Relaxed surfaces of SiC (P63mc)

Miller indices refer to the conventional cell with roughly a = 3.1 Å, c = 20.1 Å. A slab's termination, or an adsorbate's site, needn't be the most stable one. Unless it was free, the lattice is the bulk crystal's, which may come from another functional.

A (11-20) slab (56 C and 56 Si atoms), relaxed in r2SCAN+rVV10:
112
Lattice="5.3281 0 0 0 20.1177 0 0 0 22.9485" pbc="T T F"
C 1.783 4.349 6.836
C 3.545 14.408 6.836
C 0.006 1.852 6.864
C 3.516 6.851 6.924
C 1.769 9.408 6.856
C 5.322 11.911 6.864
C 1.812 16.91 6.924
C 3.559 19.467 6.856
Si 5.139 0.113 7.103
Si 1.589 2.612 7.082
Si 3.361 5.114 7.1
Si 1.946 7.662 7.077
Si 0.189 10.171 7.103
Si 3.739 12.671 7.082
Si 1.967 15.173 7.1
Si 3.382 17.721 7.077
Si 4.432 2.505 8.338
Si 0.897 5.015 8.326
Si 2.677 10.048 8.339
Si 0.896 12.564 8.338
Si 4.431 15.074 8.326
Si 2.651 20.107 8.339
C 2.672 1.862 8.377
C 4.461 4.379 8.386
C 0.881 6.897 8.378
Si 4.453 7.523 8.362
C 4.433 9.398 8.379
C 2.656 11.921 8.377
C 0.867 14.438 8.386
C 4.447 16.956 8.378
Si 0.875 17.581 8.362
C 0.895 19.457 8.379
Si 5.308 0 9.946
C 5.311 1.887 9.928
Si 1.762 2.513 9.944
C 1.772 4.4 9.926
Si 3.554 5.026 9.947
C 3.571 6.917 9.94
Si 1.796 7.545 9.946
C 1.798 9.431 9.928
Si 0.02 10.059 9.946
C 0.017 11.946 9.928
Si 3.566 12.571 9.944
C 3.556 14.459 9.926
Si 1.774 15.085 9.947
C 1.757 16.976 9.94
Si 3.532 17.604 9.946
C 3.531 19.49 9.928
C 2.66 1.879 11.474
Si 4.44 2.504 11.474
C 4.448 4.388 11.474
Si 0.898 5.02 11.474
C 0.895 6.913 11.474
Si 4.448 7.537 11.474
C 4.448 9.424 11.474
Si 2.671 10.051 11.474
C 2.668 11.938 11.474
Si 0.888 12.563 11.474
C 0.88 14.447 11.474
Si 4.43 15.078 11.474
C 4.433 16.972 11.474
Si 0.88 17.595 11.474
C 0.88 19.483 11.474
Si 2.657 20.11 11.474
Si 5.308 0 13.003
C 5.311 1.887 13.02
Si 1.762 2.513 13.004
C 1.772 4.4 13.023
Si 3.554 5.026 13.002
C 3.571 6.917 13.009
Si 1.796 7.545 13.002
C 1.798 9.431 13.02
Si 0.02 10.059 13.003
C 0.017 11.946 13.02
Si 3.566 12.571 13.004
C 3.556 14.459 13.023
Si 1.774 15.085 13.002
C 1.757 16.976 13.009
Si 3.532 17.604 13.002
C 3.531 19.49 13.02
C 2.672 1.862 14.571
Si 4.432 2.505 14.61
C 4.461 4.379 14.562
Si 0.897 5.015 14.623
C 0.881 6.897 14.57
Si 4.453 7.523 14.586
C 4.433 9.398 14.569
Si 2.677 10.048 14.61
C 2.656 11.921 14.571
Si 0.896 12.564 14.61
C 0.867 14.438 14.562
Si 4.431 15.074 14.623
C 4.447 16.956 14.57
Si 0.875 17.581 14.586
C 0.895 19.457 14.569
Si 2.651 20.107 14.61
Si 5.139 0.113 15.845
Si 3.361 5.114 15.848
Si 0.189 10.171 15.845
Si 1.967 15.173 15.848
Si 1.589 2.612 15.866
Si 1.946 7.662 15.871
Si 3.739 12.671 15.866
Si 3.382 17.721 15.871
C 3.516 6.851 16.025
C 1.812 16.91 16.025
C 0.006 1.852 16.084
C 1.783 4.349 16.112
C 1.769 9.408 16.092
C 5.322 11.911 16.084
C 3.545 14.408 16.112
C 3.559 19.467 16.092

A (21-30) slab (88 C and 88 Si atoms), relaxed in r2SCAN+rVV10:
176
Lattice="8.1388 0 0 0 20.1177 0 0 0 25.1317" pbc="T T F"
C 1.781 16.912 6.93
C 3.464 14.372 7.148
Si 1.892 15.194 7.067
C 3.512 19.498 7.176
Si 3.638 12.653 7.397
Si 3.283 17.775 7.353
C 5.258 1.891 7.549
C 5.204 11.856 7.536
Si 4.996 0.158 7.728
Si 5.395 10.121 7.789
C 7.021 4.377 7.884
C 7.001 9.39 7.873
C 6.997 16.924 7.939
C 0.525 14.382 8.04
Si 7.01 15.209 8.043
Si 6.766 2.626 8.065
Si 7.165 7.637 8.14
Si 0.522 17.679 8.056
C 0.579 19.479 8.21
Si 2.239 0.1 8.339
C 0.604 6.857 8.293
C 2.265 11.831 8.37
Si 0.611 12.606 8.375
Si 0.385 5.105 8.451
C 2.329 1.909 8.557
Si 3.989 2.631 8.677
C 4.022 9.269 8.719
Si 2.363 10.032 8.722
Si 4.07 15.088 8.757
C 4.084 16.962 8.816
C 4.1 4.474 8.928
Si 4.117 7.409 9.027
Si 5.821 5.002 9.147
Si 5.812 12.549 9.139
Si 5.809 17.617 9.139
C 5.857 6.893 9.206
C 5.787 14.415 9.165
C 5.827 19.485 9.177
C 7.585 1.877 9.544
Si 7.571 10.028 9.515
C 7.544 11.915 9.537
Si 7.58 20.113 9.462
Si 1.197 2.499 9.827
C 1.15 16.981 9.847
C 1.207 4.388 9.931
Si 1.195 7.497 9.906
C 1.16 9.395 9.916
Si 1.163 15.129 9.883
C 2.901 14.443 10.146
Si 2.951 5.005 10.224
Si 2.913 12.573 10.25
Si 2.879 17.639 10.17
C 2.891 19.507 10.173
C 2.916 6.896 10.297
Si 4.614 0.039 10.51
C 4.641 1.922 10.532
C 4.651 11.917 10.514
Si 4.672 10.036 10.611
Si 6.378 2.521 10.878
C 6.417 4.411 10.915
Si 6.432 7.536 10.949
C 6.416 9.425 10.895
Si 6.371 15.099 10.86
C 6.371 16.98 10.852
Si 8.13 12.571 11.245
C 8.12 14.447 11.177
Si 8.12 17.613 11.17
C 8.124 19.493 11.203
Si 0.015 5.016 11.27
C 0.033 6.917 11.277
Si 1.733 0.005 11.497
C 1.737 11.932 11.541
C 1.741 1.886 11.569
Si 1.749 10.051 11.611
C 3.478 16.973 11.84
Si 3.488 2.515 11.864
C 3.499 4.397 11.945
C 3.494 9.419 11.909
Si 3.469 15.084 11.856
Si 3.508 7.535 11.967
Si 5.248 5.02 12.243
Si 5.22 12.558 12.238
C 5.209 14.441 12.179
Si 5.217 17.606 12.177
C 5.226 19.494 12.199
C 5.253 6.916 12.262
Si 6.974 20.115 12.525
C 6.985 1.881 12.572
Si 6.979 10.056 12.607
C 6.967 11.939 12.56
Si 0.594 2.499 12.894
C 0.588 9.435 12.933
Si 0.566 15.079 12.888
C 0.561 16.975 12.87
C 0.605 4.382 12.953
Si 0.597 7.548 12.954
C 2.315 14.456 13.186
Si 2.306 17.594 13.165
C 2.319 19.477 13.222
Si 2.345 5.026 13.276
C 2.335 6.914 13.292
Si 2.325 12.574 13.268
Si 4.064 20.11 13.521
C 4.077 1.873 13.591
Si 4.08 10.064 13.635
C 4.072 11.945 13.563
Si 5.823 2.513 13.887
C 5.828 9.434 13.928
Si 5.799 15.075 13.861
C 5.78 16.976 13.855
C 5.833 4.388 13.955
Si 5.832 7.554 13.961
C 7.536 14.47 14.217
Si 7.52 17.594 14.183
C 7.536 19.484 14.237
Si 7.581 5.041 14.271
C 7.581 6.921 14.279
Si 7.574 12.58 14.254
Si 1.141 20.095 14.52
C 1.163 1.858 14.618
Si 1.199 10.098 14.622
C 1.172 11.98 14.6
C 2.897 16.955 14.834
Si 2.901 2.514 14.882
Si 2.863 15.064 14.908
C 2.912 4.384 14.986
Si 2.934 7.58 14.962
C 2.923 9.448 14.959
Si 4.65 5.07 15.249
C 4.606 14.447 15.201
Si 4.619 17.556 15.226
C 4.654 19.454 15.216
C 4.664 6.922 15.285
Si 4.616 12.557 15.304
C 6.408 1.857 15.594
C 6.367 11.936 15.588
Si 6.381 20.087 15.617
Si 6.372 10.054 15.669
C 8.095 16.952 15.926
Si 0.002 2.49 15.993
C 0.026 4.357 15.967
Si 0.005 7.558 15.992
C 8.125 9.426 15.954
Si 8.131 15.061 15.985
Si 1.696 17.468 16.105
C 1.714 14.533 16.204
C 1.729 6.903 16.316
Si 1.743 5.029 16.375
C 1.791 19.328 16.413
Si 3.45 20.091 16.41
Si 1.825 12.69 16.454
C 3.484 11.968 16.575
Si 5.428 15.164 16.68
C 3.548 1.772 16.762
Si 5.202 2.547 16.756
Si 3.575 10.159 16.793
C 5.21 16.916 16.839
C 5.234 9.42 16.922
Si 6.787 17.696 16.991
C 5.289 4.324 17.092
Si 6.942 5.15 17.089
Si 5.291 7.621 17.076
Si 7.186 12.685 17.066
C 6.955 6.865 17.193
C 6.931 14.436 17.247
Si 0.419 0.063 17.343
C 6.952 19.449 17.259
Si 0.817 10.217 17.403
C 0.61 1.798 17.596
C 0.556 11.95 17.583
Si 2.175 2.595 17.735
Si 2.531 7.717 17.779
C 2.349 4.313 17.984
C 2.302 9.439 17.956
Si 3.921 5.135 18.065
C 4.032 6.853 18.201

A (10-10) slab (32 C and 32 Si atoms), relaxed in r2SCAN+rVV10:
64
Lattice="3.0762 0 0 0 20.1177 0 0 0 25.2642" pbc="T T F"
C 1.538 16.93 6.926
Si 1.538 15.218 6.973
C 0 14.375 7.568
Si 0 17.681 7.584
C 0 19.483 7.825
Si 0 12.582 7.905
Si 1.538 0.088 8.488
Si 1.538 9.893 8.528
C 1.538 11.83 8.516
C 1.538 1.895 8.802
Si 0 2.65 9.435
C 0 16.998 9.445
C 0 9.323 9.495
Si 0 15.136 9.464
C 0 4.477 9.673
Si 0 7.495 9.798
C 1.538 14.434 10.287
Si 1.538 17.647 10.303
Si 1.538 12.549 10.378
C 1.538 19.523 10.38
Si 1.538 5.006 10.456
C 1.538 6.896 10.551
Si 0 0.053 11.232
C 0 11.908 11.231
C 0 1.921 11.334
Si 0 10.021 11.319
Si 1.538 15.087 12.104
C 1.538 16.983 12.082
Si 1.538 2.531 12.202
C 1.538 9.436 12.223
C 1.538 4.406 12.31
Si 1.538 7.561 12.333
Si 0 17.62 12.931
C 0 14.465 12.954
C 0 19.495 13.041
Si 0 12.589 13.063
Si 0 5.028 13.16
C 0 6.924 13.182
C 1.538 11.98 13.93
Si 1.538 20.08 13.945
C 1.538 1.849 14.033
Si 1.538 10.112 14.032
C 0 16.955 14.713
Si 0 15.065 14.808
Si 0 2.49 14.887
C 0 9.464 14.884
C 0 4.375 14.977
Si 0 7.588 14.961
Si 1.538 17.553 15.466
C 1.538 14.536 15.591
Si 1.538 5.077 15.8
C 1.538 6.939 15.819
Si 1.538 12.709 15.829
C 1.538 19.381 15.769
C 0 11.954 16.462
C 0 1.771 16.749
Si 0 19.952 16.736
Si 0 10.147 16.777
Si 1.538 2.523 17.359
C 1.538 9.424 17.439
C 1.538 4.316 17.697
Si 1.538 7.622 17.681
Si 0 5.159 18.291
C 0 6.871 18.338

A (10-11) slab (32 C and 32 Si atoms), relaxed in r2SCAN+rVV10 with the first 26 atoms held:
64
Lattice="3.0762 0 0 1.5381 20.2933 0 0 0 24.0921" pbc="T T F"
Si 1.538 11.882 10.051
C 1.538 13.751 10.298
Si 1.538 1.677 10.491
Si 3.076 9.274 10.601
C 1.538 3.546 10.739
Si 1.538 16.871 10.712
C 3.076 11.144 10.849
C 1.538 18.741 10.959
Si 1.538 6.666 11.152
C 1.538 8.536 11.399
Si 3.076 4.055 11.702
Si 3.076 19.246 11.922
C 3.076 5.93 11.95
Si 1.538 14.144 12.142
C 1.538 0.823 12.169
C 1.538 16.019 12.39
Si 3.076 11.532 12.692
C 3.076 13.401 12.939
Si 3.076 1.327 13.132
Si 1.538 8.925 13.242
C 3.076 3.196 13.38
Si 3.076 16.522 13.353
C 1.538 10.794 13.49
C 3.076 18.391 13.6
Si 3.076 6.317 13.793
C 3.076 8.186 14.04
Si 1.538 15.082 7.095
C 1.538 16.809 7.183
C 1.538 0.51 7.515
Si 3.076 12.295 7.624
C 3.076 14.151 7.558
Si 3.076 1.607 7.812
Si 1.538 9.523 7.762
Si 3.076 17.465 7.92
C 3.076 3.473 8.071
C 1.538 11.475 8.139
C 3.076 19.429 8.271
C 3.076 8.828 8.732
Si 3.076 7.002 8.752
Si 1.538 4.11 8.878
C 1.538 6.114 9.158
Si 1.538 19.629 9.349
Si 3.076 14.573 9.534
C 3.076 1.129 9.662
C 3.076 16.462 9.716
Si 1.538 3.704 14.345
Si 1.538 18.893 14.544
C 1.538 5.562 14.565
C 3.076 0.446 14.77
Si 3.076 13.775 14.876
C 3.076 15.705 15.072
Si 1.538 11.276 15.441
C 1.538 13.107 15.531
Si 1.538 0.805 15.761
Si 1.538 16.343 15.843
C 3.076 10.432 15.949
Si 3.076 8.596 15.964
C 1.538 2.662 16.124
C 1.538 18.125 16.32
Si 1.538 5.953 16.511
C 1.538 7.784 16.518
Si 3.076 3.437 16.795
C 3.076 5.135 17.066
Si 3.076 18.99 17.086

A (11-20) slab (88 C and 88 Si atoms), relaxed in r2SCAN+rVV10 with the first 80 atoms held:
176
Lattice="5.3281 0 0 0 20.1177 0 0 0 29.1009" pbc="T T F"
Si 2.664 0.002 11.474
C 2.664 1.888 11.474
Si 4.44 2.515 11.474
C 4.44 4.4 11.474
Si 0.888 5.031 11.474
C 0.888 6.923 11.474
Si 4.44 7.548 11.474
C 4.44 9.434 11.474
Si 2.664 10.061 11.474
C 2.664 11.947 11.474
Si 0.888 12.573 11.474
C 0.888 14.459 11.474
Si 4.44 15.09 11.474
C 4.44 16.982 11.474
Si 0.888 17.607 11.474
C 0.888 19.493 11.474
Si 0 0.002 13.012
C 0 1.888 13.012
Si 1.776 2.515 13.012
C 1.776 4.4 13.012
Si 3.552 5.031 13.012
C 3.552 6.923 13.012
Si 1.776 7.548 13.012
C 1.776 9.434 13.012
Si 0 10.061 13.012
C 0 11.947 13.012
Si 3.552 12.573 13.012
C 3.552 14.459 13.012
Si 1.776 15.09 13.012
C 1.776 16.982 13.012
Si 3.552 17.607 13.012
C 3.552 19.493 13.012
Si 2.664 0.002 14.55
C 2.664 1.888 14.55
Si 4.44 2.515 14.55
C 4.44 4.4 14.55
Si 0.888 5.031 14.55
C 0.888 6.923 14.55
Si 4.44 7.548 14.55
C 4.44 9.434 14.55
Si 2.664 10.061 14.55
C 2.664 11.947 14.55
Si 0.888 12.573 14.55
C 0.888 14.459 14.55
Si 4.44 15.09 14.55
C 4.44 16.982 14.55
Si 0.888 17.607 14.55
C 0.888 19.493 14.55
Si 0 0.002 16.089
C 0 1.888 16.089
Si 1.776 2.515 16.089
C 1.776 4.4 16.089
Si 3.552 5.031 16.089
C 3.552 6.923 16.089
Si 1.776 7.548 16.089
C 1.776 9.434 16.089
Si 0 10.061 16.089
C 0 11.947 16.089
Si 3.552 12.573 16.089
C 3.552 14.459 16.089
Si 1.776 15.09 16.089
C 1.776 16.982 16.089
Si 3.552 17.607 16.089
C 3.552 19.493 16.089
Si 2.664 0.002 17.627
C 2.664 1.888 17.627
Si 4.44 2.515 17.627
C 4.44 4.4 17.627
Si 0.888 5.031 17.627
C 0.888 6.923 17.627
Si 4.44 7.548 17.627
C 4.44 9.434 17.627
Si 2.664 10.061 17.627
C 2.664 11.947 17.627
Si 0.888 12.573 17.627
C 0.888 14.459 17.627
Si 4.44 15.09 17.627
C 4.44 16.982 17.627
Si 0.888 17.607 17.627
C 0.888 19.493 17.627
C 1.781 4.357 6.841
C 3.547 14.415 6.841
C 0.008 1.859 6.869
C 3.511 6.859 6.928
C 1.765 9.416 6.86
C 5.32 11.918 6.869
C 1.817 16.918 6.928
C 3.564 19.474 6.86
Si 5.143 0.12 7.106
Si 1.591 2.619 7.086
Si 3.358 5.122 7.103
Si 1.941 7.67 7.08
Si 0.185 10.179 7.106
Si 3.737 12.678 7.086
Si 1.97 15.18 7.103
Si 3.387 17.729 7.08
Si 4.433 2.513 8.341
Si 0.893 5.023 8.328
Si 2.673 10.056 8.342
Si 0.895 12.572 8.341
Si 4.435 15.082 8.328
Si 2.656 20.115 8.342
C 2.675 1.869 8.379
C 4.457 4.387 8.388
C 0.876 6.905 8.379
Si 4.448 7.531 8.365
C 4.428 9.406 8.381
C 2.653 11.928 8.379
C 0.871 14.446 8.388
C 4.453 16.964 8.379
Si 0.88 17.59 8.365
C 0.9 19.465 8.381
Si 5.315 0.008 9.948
C 5.314 1.895 9.932
Si 1.765 2.521 9.946
C 1.767 4.408 9.929
Si 3.548 5.035 9.948
C 3.564 6.925 9.944
Si 1.788 7.553 9.948
C 1.79 9.439 9.931
Si 0.013 10.067 9.948
C 0.014 11.954 9.932
Si 3.563 12.58 9.946
C 3.561 14.467 9.929
Si 1.78 15.093 9.948
C 1.764 16.984 9.944
Si 3.54 17.611 9.948
C 3.538 19.498 9.931
Si 5.315 0.008 19.152
C 5.314 1.895 19.169
Si 1.765 2.521 19.155
C 1.767 4.408 19.172
Si 3.548 5.035 19.153
C 3.564 6.925 19.157
Si 1.788 7.553 19.153
C 1.79 9.439 19.169
Si 0.013 10.067 19.152
C 0.014 11.954 19.169
Si 3.563 12.58 19.155
C 3.561 14.467 19.172
Si 1.78 15.093 19.153
C 1.764 16.984 19.157
Si 3.54 17.611 19.153
C 3.538 19.498 19.169
C 2.675 1.869 20.722
C 4.457 4.387 20.713
C 0.876 6.905 20.722
Si 4.448 7.531 20.736
C 4.428 9.406 20.72
C 2.653 11.928 20.722
C 0.871 14.446 20.713
C 4.453 16.964 20.722
Si 0.88 17.59 20.736
C 0.9 19.465 20.72
Si 4.433 2.513 20.76
Si 0.893 5.023 20.773
Si 2.673 10.056 20.759
Si 0.895 12.572 20.76
Si 4.435 15.082 20.773
Si 2.656 20.115 20.759
Si 5.143 0.12 21.995
Si 1.591 2.619 22.015
Si 3.358 5.122 21.998
Si 1.941 7.67 22.021
Si 0.185 10.179 21.995
Si 3.737 12.678 22.015
Si 1.97 15.18 21.998
Si 3.387 17.729 22.021
C 0.008 1.859 22.232
C 3.511 6.859 22.173
C 1.765 9.416 22.241
C 5.32 11.918 22.232
C 1.817 16.918 22.173
C 3.564 19.474 22.241
C 1.781 4.357 22.26
C 3.547 14.415 22.26
